Relaxed surfaces of KSbO2 (C2/c)

Miller indices refer to the conventional cell with roughly a = 7.8 Å, b = 8.1 Å, c = 5.6 Å, beta = 124.9°. A slab's termination, or an adsorbate's site, needn't be the most stable one. Unless it was free, the lattice is the bulk crystal's, which may come from another functional.

A (010) slab (6 K, 12 O and 6 Sb atoms), relaxed in r2SCAN+rVV10:
24
Lattice="5.5922 0 0 -1.1228 6.4573 0 0 0 25.6848" pbc="T T F"
K 4.194 0 7.795
Sb 0.837 3.229 7.937
O 2.597 2.022 8.403
O 4.669 4.436 8.403
O -0.17 2.043 9.162
O 1.843 4.415 9.162
Sb 3.633 3.229 9.576
K 1.398 0 9.922
K 0.837 3.229 11.754
Sb 4.194 0 12.023
O 2.386 1.17 12.422
O -0.713 5.287 12.422
O 5.183 1.17 13.263
O 2.083 5.287 13.263
Sb 1.398 0 13.662
K 3.633 3.229 13.931
K 4.194 0 15.762
Sb 0.837 3.229 16.108
O 2.626 2.043 16.523
O 4.639 4.415 16.523
O -0.199 2.022 17.282
O 1.872 4.436 17.282
Sb 3.633 3.229 17.748
K 1.398 0 17.89
